Relaxed crystal structures

Sc5HfN6 (C2/m), relaxed in r2SCAN:
{"group": "C2/m", "cell": {"a": 5.509, "b": 9.542, "c": 5.508, "beta": 109.47}, "sites": [["Sc", "2a", 0, 0, 0], ["Sc", "4g", 0, 0.3322, 0], ["Sc", "4h", 0, 0.1664, 0.5], ["Hf", "2d", 0, 0.5, 0.5], ["N", "4i", 0.2534, 0, 0.7471], ["N", "8j", 0.2471, 0.3355, 0.7478]]}

Sc2MgHf (P4/mmm), relaxed in r2SCAN:
{"group": "P4/mmm", "cell": {"a": 3.248, "c": 8.858}, "sites": [["Sc", "2g", 0, 0, 0.2566], ["Mg", "1c", 0.5, 0.5, 0], ["Hf", "1d", 0.5, 0.5, 0.5]]}

Sc2MgHf (Pmmn), relaxed in r2SCAN:
{"group": "Pmmn", "origin": 2, "cell": {"a": 6.382, "b": 5.213, "c": 5.569}, "sites": [["Mg", "2a", 0.25, 0.25, 0.3352], ["Hf", "2b", 0.25, 0.75, 0.6564], ["Sc", "4f", -0.002, 0.25, 0.8322]]}

Hf2TiN3 (P-3m1), relaxed in r2SCAN:
{"group": "P-3m1", "cell": {"a": 3.15, "c": 7.633}, "sites": [["Ti", "1a", 0, 0, 0], ["Hf", "2d", "1/3", "2/3", 0.3243], ["N", "1b", 0, 0, 0.5], ["N", "2d", "1/3", "2/3", 0.8418]]}

Hf6CN5 (C2/m), relaxed in r2SCAN:
{"group": "C2/m", "cell": {"a": 5.567, "b": 9.641, "c": 5.566, "beta": 109.51}, "sites": [["Hf", "4i", 0.2467, 0, 0.7562], ["Hf", "8j", 0.2465, 0.164, 0.2484], ["C", "2a", 0, 0, 0], ["N", "2d", 0, 0.5, 0.5], ["N", "4g", 0, 0.3328, 0], ["N", "4h", 0, 0.1663, 0.5]]}
